Relaxed surfaces of CrVZr2N4 (P63/mmc)

Miller indices refer to the conventional cell with roughly a = 3.1 Å, c = 20.3 Å. A slab's termination, or an adsorbate's site, needn't be the most stable one. Unless it was free, the lattice is the bulk crystal's, which may come from another functional.

A (10-10) slab (8 Cr, 32 N, 8 V and 16 Zr atoms, net moment 16 μB), relaxed in r2SCAN with the first 40 atoms held:
64
Lattice="3.1207 0 0 0 19.9842 0 0 0 30.3146" pbc="T T F"
N 1.56 1.12 12.004
N 1.56 8.872 12.004
Zr 1.56 12.456 12.004
Zr 1.56 17.52 12.004
Zr 0 2.464 12.905
Zr 0 7.528 12.905
N 0 11.113 12.905
V 0 14.988 12.905
N 0 18.864 12.905
Cr 1.56 0 13.806
N 1.56 3.744 13.806
N 1.56 6.248 13.806
Cr 1.56 9.992 13.806
N 1.56 13.736 13.806
N 1.56 16.24 13.806
N 0 1.12 14.707
V 0 4.996 14.707
N 0 8.872 14.707
Zr 0 12.456 14.707
Zr 0 17.52 14.707
Zr 1.56 2.464 15.608
Zr 1.56 7.528 15.608
N 1.56 11.113 15.608
V 1.56 14.988 15.608
N 1.56 18.864 15.608
Cr 0 0 16.509
N 0 3.744 16.509
N 0 6.248 16.509
Cr 0 9.992 16.509
N 0 13.736 16.509
N 0 16.24 16.509
N 1.56 1.12 17.409
V 1.56 4.996 17.409
N 1.56 8.872 17.409
Zr 1.56 12.456 17.409
Zr 1.56 17.52 17.409
Zr 0 2.464 18.31
Zr 0 7.528 18.31
N 0 11.113 18.31
N 0 18.864 18.31
V 0 14.988 7.979
N 1.56 13.699 8.432
N 1.56 16.278 8.432
Zr 0 12.441 9.31
Zr 0 17.535 9.31
N 1.56 11.148 10.148
N 1.56 18.829 10.148
V 1.56 14.988 10.26
Cr 0 0.042 11.107
Cr 0 9.95 11.107
N 0 13.69 11.054
N 0 16.286 11.054
Cr 1.56 10.034 19.207
Cr 1.56 19.943 19.207
N 1.56 3.698 19.26
N 1.56 6.294 19.26
V 0 4.996 20.055
N 0 1.156 20.167
N 0 8.836 20.167
Zr 1.56 2.449 21.004
Zr 1.56 7.543 21.004
N 0 3.706 21.883
N 0 6.286 21.883
V 1.56 4.996 22.336

A (10-15) slab (10 Cr, 40 N, 10 V and 20 Zr atoms, net moment 25.6 μB), relaxed in r2SCAN with the first 27 atoms held:
80
Lattice="3.1207 0 0 1.5603 24.124 0 0 0 26.0526" pbc="T T F"
V 1.56 3.634 11.045
N 3.121 5.176 11
Zr 1.56 6.741 10.97
N 3.121 8.358 10.977
N 1.56 23.034 11.113
Zr 3.121 18.55 11.344
N 1.56 1.588 11.836
Cr 1.56 21.096 11.978
N 3.121 16.481 12.119
Zr 3.121 23.642 12.612
N 1.56 19.159 12.843
V 3.121 14.435 12.91
N 1.56 9.71 12.978
Zr 3.121 11.328 12.985
N 1.56 12.893 12.956
Cr 3.121 8.277 13.097
N 1.56 3.662 13.238
Zr 3.121 5.227 13.209
N 1.56 6.845 13.216
V 3.121 2.12 13.284
N 3.121 21.52 13.351
Zr 1.56 17.037 13.582
N 3.121 0.074 14.075
Cr 3.121 19.582 14.216
N 1.56 14.967 14.358
Zr 1.56 22.128 14.85
N 3.121 17.645 15.081
Cr 1.56 23.928 7.748
N 3.121 18.956 7.905
Zr 1.56 2.619 8.088
Cr 3.121 11.235 8.513
N 1.56 12.813 8.46
Zr 3.121 14.382 8.481
N 1.56 15.903 8.49
N 1.56 22.091 8.462
N 1.56 6.597 8.702
N 1.56 9.802 8.663
N 1.56 0.438 8.804
Zr 3.121 8.227 8.76
V 3.121 17.338 8.766
Zr 1.56 20.02 8.802
V 3.121 5.201 9.029
N 3.121 3.124 9.541
Cr 3.121 22.484 9.713
N 1.56 17.909 9.972
Zr 3.121 1.048 10.308
N 3.121 20.61 10.54
N 3.121 14.366 10.618
Zr 1.56 12.776 10.677
V 1.56 15.893 10.716
Cr 1.56 9.78 10.818
N 3.121 11.216 10.784
N 3.121 11.448 15.121
V 1.56 12.944 15.106
N 3.121 8.226 15.298
Zr 1.56 9.869 15.259
N 3.121 5.36 15.406
Cr 1.56 6.774 15.378
V 1.56 0.688 15.454
N 3.121 2.203 15.548
Zr 1.56 3.798 15.503
N 1.56 20.078 15.638
Zr 3.121 15.592 15.94
N 3.121 22.814 16.203
N 3.121 13.438 16.644
Cr 1.56 18.23 16.601
V 3.121 11.349 17.106
N 1.56 15.828 17.321
Zr 3.121 20.72 17.405
V 1.56 23.378 17.412
N 1.56 6.792 17.529
Zr 3.121 8.378 17.474
N 1.56 9.991 17.517
N 3.121 18.732 17.625
N 1.56 0.691 17.69
Zr 3.121 2.2 17.69
N 1.56 3.772 17.726
Cr 3.121 5.343 17.679
Zr 1.56 13.941 18.046
N 1.56 21.822 18.304

A (10-13) slab (10 Cr, 40 N, 10 V and 20 Zr atoms, net moment 17.5 μB), relaxed in r2SCAN with the first 27 atoms held:
80
Lattice="3.1207 0 0 1.5603 21.5662 0 0 0 27.8326" pbc="T T F"
V 3.121 1.243 11.621
Zr 1.56 9.172 11.921
N 3.121 7.588 12.251
N 3.121 13.016 12.509
Cr 1.56 6.211 12.664
N 1.56 15.787 12.66
N 3.121 18.202 12.668
N 1.56 20.972 12.82
N 3.121 4.834 13.078
Zr 1.56 3.25 13.407
V 3.121 11.179 13.708
N 3.121 1.725 13.761
Zr 1.56 13.864 13.825
Cr 3.121 16.486 13.916
Zr 1.56 19.108 14.008
V 1.56 0.227 14.125
N 1.56 9.681 14.072
Zr 3.121 8.156 14.425
N 1.56 6.572 14.755
N 1.56 12 15.013
Cr 3.121 5.195 15.168
N 3.121 14.771 15.165
N 1.56 17.186 15.172
N 3.121 19.956 15.324
N 1.56 3.818 15.582
Zr 3.121 2.234 15.912
V 1.56 10.163 16.212
N 3.121 14.54 7.824
N 3.121 20.098 7.851
N 3.121 6.523 8.176
Zr 1.56 5.264 8.371
Zr 1.56 15.661 8.609
Zr 1.56 21.003 8.7
N 3.121 3.512 8.828
V 3.121 13.133 9.027
Cr 3.121 18.451 8.98
N 1.56 11.695 9.069
V 1.56 2.249 9.396
Zr 3.121 10.211 9.388
N 1.56 8.683 9.762
Cr 3.121 7.248 10.04
N 1.56 14.006 10.073
N 3.121 16.722 10.105
N 1.56 19.21 10.138
N 1.56 0.417 10.3
N 1.56 5.806 10.5
Zr 3.121 4.231 10.892
V 1.56 12.176 11.266
Zr 3.121 14.928 11.305
N 1.56 2.722 11.354
Cr 1.56 17.474 11.399
Zr 3.121 20.188 11.431
N 3.121 10.664 11.474
N 1.56 0.744 16.361
Zr 3.121 12.787 16.395
Cr 1.56 15.494 16.435
N 3.121 8.755 16.483
Zr 3.121 18.04 16.53
V 1.56 20.797 16.556
Zr 1.56 7.211 16.918
N 3.121 5.621 17.313
N 3.121 10.976 17.553
Cr 1.56 4.23 17.691
N 1.56 13.757 17.702
N 3.121 16.241 17.727
N 1.56 18.948 17.755
N 3.121 2.805 18.036
V 3.121 9.137 18.399
Zr 1.56 1.147 18.529
N 1.56 21.247 18.743
V 3.121 19.815 18.799
Cr 3.121 14.519 18.855
N 1.56 7.953 19.081
Zr 1.56 11.985 19.127
Zr 1.56 17.298 19.224
Zr 3.121 6.389 19.389
Cr 3.121 3.568 19.81
N 1.56 4.828 19.798
N 3.121 12.868 19.995
N 3.121 18.421 20.008

A (11-28) slab (16 Cr, 64 N, 16 V and 32 Zr atoms, net moment 33.2 μB), relaxed in r2SCAN:
128
Lattice="5.4052 0 0 0 23.5624 0 0 0 25.7233" pbc="T T F"
N 2.014 0.854 7.612
N 3.391 12.635 7.612
N 5.12 6.514 7.773
N 0.285 18.295 7.773
Zr 3.547 2.057 8.137
Zr 1.858 13.838 8.137
Zr 3.628 7.932 8.229
Zr 1.777 19.713 8.229
Cr 2.706 10.924 8.352
Cr 2.699 22.705 8.352
V 4.438 5.051 8.62
V 0.967 16.832 8.62
N 4.429 0.173 8.797
N 5.347 3.201 8.843
N 0.976 11.954 8.797
N 0.058 14.982 8.843
N 2.714 6.005 8.944
N 1.826 9.081 8.895
N 2.691 17.786 8.944
N 3.579 20.862 8.895
Zr 0.846 1.279 9.237
Zr 4.559 13.06 9.237
Zr 0.948 7.174 9.412
Zr 4.457 18.956 9.412
Cr 0.013 10.06 9.485
Cr 5.392 21.841 9.485
V 1.741 4.136 9.738
V 3.664 15.917 9.738
N 2.691 2.326 10.108
N 3.633 11.038 10.066
N 2.714 14.107 10.108
N 1.772 22.819 10.066
N 4.5 8.304 10.183
N 0.905 20.085 10.183
N 0.006 5.26 10.323
N 5.4 17.041 10.323
Zr 3.576 0.445 10.822
Cr 2.707 9.257 10.842
Zr 1.829 12.226 10.822
Cr 2.698 21.039 10.842
V 4.502 3.377 10.935
Zr 3.595 6.394 10.945
V 0.904 15.158 10.935
Zr 1.81 18.175 10.945
N 0.933 10.256 11.437
N 4.472 22.037 11.437
N 5.393 1.491 11.469
N 0.012 13.273 11.469
N 2.698 4.45 11.632
N 1.78 7.509 11.588
N 2.707 16.231 11.632
N 3.625 19.29 11.588
Zr 4.537 11.382 12.076
Zr 0.868 23.164 12.076
V 1.733 2.593 12.161
Cr 0.002 8.467 12.162
V 3.672 14.374 12.161
Cr 5.403 20.248 12.162
Zr 0.878 5.605 12.265
Zr 4.527 17.386 12.265
N 3.616 9.422 12.739
N 1.789 21.203 12.739
N 2.661 0.717 12.812
N 2.744 12.498 12.812
N 5.364 3.625 12.911
N 0.042 15.406 12.911
N 4.492 6.701 12.984
N 0.913 18.482 12.984
Zr 1.825 10.518 13.459
Zr 3.581 22.299 13.459
V 4.435 1.749 13.563
Zr 3.571 4.74 13.647
Cr 2.7 7.656 13.561
V 0.97 13.53 13.563
Zr 1.835 16.521 13.647
Cr 2.705 19.437 13.561
N 0.923 8.614 14.136
N 0.004 11.673 14.091
N 4.482 20.395 14.136
N 5.401 23.454 14.091
N 2.691 2.85 14.254
N 1.77 5.867 14.286
N 2.715 14.631 14.254
N 3.635 17.648 14.286
V 1.799 0.964 14.788
Zr 4.513 9.728 14.778
V 3.606 12.746 14.788
Zr 0.893 21.51 14.778
Zr 0.873 3.897 14.902
Cr 5.4 6.865 14.881
Zr 4.532 15.678 14.902
Cr 0.005 18.647 14.881
N 2.697 10.863 15.401
N 2.708 22.644 15.401
N 3.608 7.819 15.541
N 1.797 19.6 15.541
N 5.394 2.016 15.615
N 0.011 13.797 15.615
N 4.474 5.085 15.657
N 0.931 16.866 15.657
V 4.444 0.206 15.986
V 0.962 11.987 15.986
Cr 2.689 6.063 16.238
Cr 2.716 17.844 16.238
Zr 1.754 8.948 16.312
Zr 3.651 20.73 16.312
Zr 3.548 3.062 16.487
Zr 1.857 14.843 16.487
N 0.876 7.042 16.828
N 5.394 10.118 16.779
N 4.529 18.823 16.828
N 0.011 21.899 16.779
N 2.644 1.141 16.88
N 1.727 4.169 16.927
N 2.761 12.922 16.88
N 3.679 15.95 16.927
V 3.669 11.072 17.103
V 1.736 22.853 17.103
Cr 5.401 5.199 17.371
Cr 0.004 16.98 17.371
Zr 4.48 8.191 17.495
Zr 0.925 19.972 17.495
Zr 0.845 2.285 17.586
Zr 4.561 14.066 17.586
N 2.988 9.609 17.95
N 2.417 21.39 17.95
N 4.717 3.488 18.111
N 0.689 15.269 18.111
